Relaxed surfaces of La3Al5O12 (Ia-3d)

Miller indices refer to the conventional cell with roughly a = 12.5 Å. A slab's termination, or an adsorbate's site, needn't be the most stable one. Unless it was free, the lattice is the bulk crystal's, which may come from another functional.

A (100) slab with Al3La5O12 beyond the crystal's formula (Al98La62O240), relaxed in r2SCAN:
400
Lattice="12.4001 0 0 0 24.8003 0 0 0 31.1402" pbc="T T F"
La 9.3 18.598 7.847
La 3.196 0.055 7.854
La 3.004 12.348 7.881
O 4.891 5.842 7.962
O 1.295 6.574 7.967
O 0.935 0.476 8.2
Al 3.093 6.206 8.194
O 5.264 11.926 8.199
O 0.81 12.873 8.202
O 7.065 18.125 8.204
O 11.534 19.073 8.206
O 5.387 24.33 8.202
O 4.567 3.183 8.654
O 1.629 9.226 8.67
O 11.307 2.673 8.84
O 7.286 9.728 8.836
O 11.107 15.06 8.97
O 4.94 15.941 8.974
O 1.254 21.257 8.964
O 7.497 22.142 8.971
O 8.574 13.888 9.086
O 2.374 17.054 9.063
O 3.829 20.142 9.05
O 10.025 23.314 9.092
O 8.613 1.77 9.177
Al 5.467 4.643 9.2
O 2.639 4.785 9.16
O 3.548 7.618 9.174
Al 0.731 7.763 9.221
O 9.987 10.624 9.168
La 6.288 1.664 9.29
La 0.05 4.75 9.271
La 6.142 7.655 9.276
La 12.313 10.746 9.295
La 6.224 13.964 9.319
La 0.037 17.012 9.33
La 6.167 20.188 9.325
La 12.371 23.236 9.315
Al 0.151 1.545 9.379
Al 6.042 10.856 9.381
Al 0.023 13.916 9.433
Al 6.266 17.066 9.418
Al 12.332 20.134 9.418
Al 6.181 23.287 9.431
Al 9.726 3.081 9.564
Al 8.866 9.322 9.56
Al 3 21.611 9.643
Al 3.111 3.062 9.681
O 6.926 3.84 9.697
O 9.923 4.86 9.683
O 8.677 7.542 9.686
O 11.679 8.57 9.74
Al 3.082 9.345 9.702
O 3.555 13.739 9.682
Al 9.377 15.399 9.666
Al 3.198 15.582 9.662
O 9.749 17.298 9.677
O 8.851 19.901 9.676
Al 9.226 21.8 9.67
O 2.649 23.455 9.651
O 3.484 1.205 9.779
O 2.711 11.2 9.809
O 1.324 2.76 9.942
O 4.869 9.643 9.946
O 1.268 15.015 10.046
O 7.505 15.956 10.018
O 11.094 21.244 10.023
O 4.938 22.182 10.04
O 11.904 0.426 10.609
O 5.458 5.857 10.635
O 0.741 6.537 10.64
O 6.682 11.974 10.611
O 11.816 12.74 10.622
O 5.664 18.232 10.624
O 0.538 18.97 10.624
O 6.794 24.462 10.621
La 9.32 0.055 10.683
Al 9.298 6.198 10.696
La 9.279 12.344 10.673
La 3.103 18.599 10.652
Al 9.3 18.6 10.903
Al 3.084 24.704 10.913
Al 3.116 12.494 10.955
La 3.099 6.199 11.121
O 9.867 2.586 11.288
O 3.602 3.623 11.319
O 2.596 8.779 11.34
O 8.724 9.822 11.28
O 9.761 14.92 11.345
O 3.567 16.072 11.344
O 2.633 21.126 11.325
O 8.842 22.277 11.35
O 5.802 1.833 11.903
O 12.026 4.393 11.902
O 8.028 5.667 11.924
O 10.572 6.723 11.925
O 6.568 8.006 11.895
O 0.404 10.568 11.91
O 5.744 14.219 11.889
O 11.943 16.774 11.894
O 6.664 20.425 11.899
O 0.449 22.982 11.882
O 1.827 0.519 12.02
O 8.036 18.064 12.025
O 10.563 19.139 12.025
O 4.382 24.244 12.024
O 4.368 11.874 12.061
O 1.822 12.961 12.065
La 7.775 3.132 12.342
La 10.834 9.251 12.303
Al 6.256 0.018 12.44
Al 12.395 0 12.447
Al 6.215 6.2 12.431
Al 12.386 6.198 12.442
Al 6.196 12.399 12.45
Al 12.353 12.382 12.444
Al 0.005 18.595 12.436
Al 6.198 18.604 12.442
La 7.749 15.437 12.51
La 1.539 15.55 12.51
La 4.667 21.644 12.496
Al 1.515 21.705 12.544
La 10.845 21.77 12.527
La 1.561 3.123 12.554
Al 4.72 3.071 12.564
Al 10.917 3.15 12.564
Al 7.683 9.247 12.558
Al 1.481 9.335 12.589
La 4.632 9.281 12.569
Al 4.683 15.49 12.567
Al 10.874 15.51 12.564
Al 7.726 21.692 12.57
O 8.057 0.58 12.823
O 10.547 11.818 12.802
O 8.005 12.914 12.804
O 1.819 18.063 12.815
O 4.389 19.139 12.814
O 10.59 24.287 12.824
O 5.822 4.391 13.024
O 1.815 5.633 13.009
O 4.376 6.765 13.011
O 0.378 8.005 13.034
O 0.381 20.432 13.045
O 6.608 22.988 13.049
O 12.027 1.846 13.062
O 6.572 10.546 13.066
O 11.991 14.218 13.052
O 5.818 16.77 13.054
O 8.896 8.702 13.735
O 3.552 2.544 13.79
O 9.717 3.68 13.759
O 2.645 9.872 13.819
O 3.53 14.91 13.796
O 9.722 16.088 13.796
O 8.866 21.131 13.817
O 2.673 22.276 13.766
Al 9.29 12.374 13.931
Al 3.106 18.598 13.924
Al 9.31 0.025 13.965
La 9.301 6.196 13.97
La 9.299 18.606 14.045
La 3.121 24.79 13.987
Al 3.093 6.203 14.113
La 3.081 12.41 14.07
O 5.668 0.443 14.28
O 11.808 5.751 14.284
O 6.779 6.645 14.268
O 0.53 11.957 14.282
O 5.658 12.84 14.295
O 11.854 18.155 14.279
O 6.762 19.048 14.294
O 0.544 24.36 14.295
O 7.482 2.688 14.98
O 1.257 3.523 15.017
O 4.916 8.885 15.029
O 11.118 9.705 14.955
O 7.474 15.084 15.019
O 1.269 15.913 15.016
O 4.958 21.279 15.003
O 11.125 22.123 15.045
O 9.862 1.276 15.137
O 8.732 11.119 15.096
O 9.84 13.654 15.086
O 3.653 17.33 15.086
O 2.562 19.871 15.083
O 8.764 23.551 15.128
O 3.664 4.915 15.186
O 2.519 7.486 15.188
Al 9.308 9.296 15.526
Al 3.122 21.687 15.528
La 12.374 1.533 15.588
Al 6.228 1.557 15.556
Al 3.1 3.1 15.57
Al 9.3 3.1 15.57
Al 12.372 4.643 15.584
La 6.227 4.667 15.552
La 12.359 7.733 15.574
Al 6.201 7.751 15.558
Al 3.078 9.313 15.612
Al 12.369 10.835 15.55
La 6.2 10.874 15.589
La 12.388 13.924 15.567
Al 6.201 13.959 15.575
Al 3.1 15.5 15.57
Al 9.3 15.5 15.57
Al 12.399 17.041 15.565
La 6.212 17.077 15.573
La 0 20.126 15.552
Al 6.231 20.165 15.59
Al 9.292 21.704 15.614
Al -0.001 23.249 15.582
La 6.242 23.268 15.566
O 2.536 1.285 15.954
O 8.738 4.924 16.003
O 9.836 7.449 16.013
O 9.868 19.881 16.044
O 3.681 23.514 15.952
O 4.943 2.677 16.124
O 7.475 8.877 16.095
O 1.242 9.722 16.137
O 3.638 11.129 16.057
O 2.547 13.67 16.054
O 4.931 15.088 16.124
O 11.126 15.916 16.121
O 8.76 17.346 16.054
O 1.284 22.115 16.111
O 11.118 3.512 16.16
O 7.482 21.295 16.185
O 5.656 6.64 16.846
O 11.838 11.953 16.846
O 0.542 18.16 16.846
O 6.792 0.449 16.856
O 0.533 5.757 16.86
O 6.746 12.846 16.861
O 5.67 19.043 16.858
O 11.821 24.355 16.872
Al 3.107 24.798 17.027
La 9.301 12.394 17.095
La 3.119 18.591 17.07
La 9.3 0.004 17.17
La 3.079 6.21 17.153
Al 9.29 6.175 17.175
Al 3.094 12.402 17.216
Al 9.31 18.626 17.209
O 9.734 9.87 17.324
O 8.878 14.913 17.344
O 2.67 16.09 17.344
O 3.555 21.129 17.321
O 8.883 2.521 17.381
O 2.648 3.656 17.35
O 3.527 8.724 17.374
O 9.704 22.298 17.405
O 4.385 0.567 18.131
O 0.378 1.809 18.117
O 6.573 4.354 18.078
O 11.992 8.012 18.091
O 5.819 10.568 18.095
O 0.382 14.23 18.087
O 6.609 16.782 18.088
O 12.028 20.454 18.075
O 5.822 22.995 18.107
O 1.824 24.236 18.129
O 10.544 5.62 18.317
O 8.011 6.713 18.316
O 1.811 11.861 18.326
O 4.381 12.937 18.325
O 10.595 18.086 18.336
O 8.053 19.182 18.338
Al 7.684 3.05 18.576
Al 1.48 3.129 18.577
La 4.639 3.077 18.586
La 7.755 9.231 18.613
Al 4.685 9.295 18.596
Al 10.874 9.309 18.57
La 1.533 9.356 18.644
Al 1.517 15.511 18.573
La 4.661 15.451 18.63
Al 7.726 15.49 18.576
La 10.852 15.563 18.63
La 1.568 21.719 18.572
Al 4.719 21.665 18.551
Al 10.917 21.753 18.582
Al 6.214 0.002 18.698
Al 12.385 0 18.709
Al 6.206 6.2 18.694
Al 12.344 6.182 18.7
Al 0.002 12.397 18.698
Al 6.195 12.405 18.704
Al 0.004 18.602 18.69
Al 6.247 18.618 18.696
La 10.825 3.068 18.799
La 7.766 21.749 18.837
O 4.373 5.681 19.12
O 1.818 6.756 19.116
O 8.037 11.862 19.115
O 10.565 12.937 19.115
O 4.378 18.039 19.075
O 1.832 19.126 19.08
O 10.572 0.533 19.216
O 6.574 1.807 19.238
O 0.398 4.367 19.238
O 11.937 10.575 19.242
O 6.658 14.226 19.246
O 5.796 20.432 19.23
O 12.032 22.995 19.246
O 8.028 24.277 19.215
O 5.751 8.018 19.258
O 0.456 16.782 19.252
O 2.598 2.577 19.821
O 9.758 8.723 19.79
O 3.567 9.875 19.816
O 2.633 14.929 19.797
O 8.839 16.081 19.796
O 3.604 22.221 19.8
O 8.733 3.614 19.853
O 9.876 21.178 19.86
La 3.101 0.001 20.019
Al 3.116 6.296 20.227
Al 9.301 12.4 20.237
Al 3.085 18.506 20.185
Al 9.302 0.002 20.444
O 0.742 0.343 20.505
O 6.696 5.774 20.531
La 9.28 6.145 20.458
O 11.806 6.538 20.519
O 5.662 12.03 20.516
La 3.097 12.402 20.488
O 0.536 12.769 20.517
O 6.784 18.26 20.518
La 9.321 18.656 20.467
O 11.918 19.026 20.529
O 5.459 24.463 20.5
O 1.262 8.819 21.1
O 7.506 9.756 21.117
O 11.095 15.044 21.122
O 4.932 15.985 21.094
O 4.876 3.44 21.198
O 1.331 21.358 21.194
O 3.489 19.8 21.331
O 11.674 2.36 21.444
O 2.716 4.995 21.362
Al 3.118 21.655 21.438
O 6.921 22.43 21.4
O 8.677 1.34 21.457
Al 3.089 3.138 21.459
O 3.551 7.546 21.489
Al 9.375 9.201 21.47
Al 3.2 9.389 21.497
O 9.749 11.099 21.465
O 8.851 13.702 21.463
Al 3.002 15.418 21.478
Al 9.223 15.601 21.474
O 2.645 17.261 21.458
O 9.924 23.458 21.454
Al 8.875 3.119 21.576
Al 9.735 21.678 21.58
Al 0.019 7.713 21.709
Al 6.269 10.866 21.722
Al 12.335 13.934 21.722
Al 6.178 17.084 21.707
La 12.313 4.536 21.85
Al 6.049 4.655 21.761
La 6.229 7.764 21.825
La 0.033 10.813 21.815
La 6.163 13.988 21.81
La 12.376 17.037 21.821
Al 0.158 20.145 21.76
La 6.287 20.254 21.846
La 6.15 1.45 21.869
Al 0.733 1.557 21.94
Al 5.469 23.237 21.919
La 0.058 23.345 21.864
O 3.561 1.415 21.981
O 9.987 4.43 21.963
O 8.575 7.686 22.048
O 8.613 20.376 21.972
O 2.652 23.382 21.966
O 2.371 10.858 22.09
O 3.826 13.946 22.077
O 10.026 17.113 22.054
O 11.104 8.859 22.169
O 4.946 9.743 22.176
O 1.26 15.06 22.166
O 7.493 15.941 22.17
O 7.294 3.527 22.301
O 11.314 21.272 22.304
O 1.633 3.018 22.486
O 4.571 21.775 22.47
O 5.265 5.724 22.941
O 0.813 6.67 22.938
O 7.066 11.927 22.934
O 11.536 12.876 22.936
O 5.39 18.128 22.938
O 0.936 19.074 22.941
Al 3.107 24.794 22.946
O 1.309 0.358 23.179
O 4.905 24.426 23.173
La 3.004 6.145 23.286
La 9.3 12.402 23.293
La 3.196 18.652 23.259
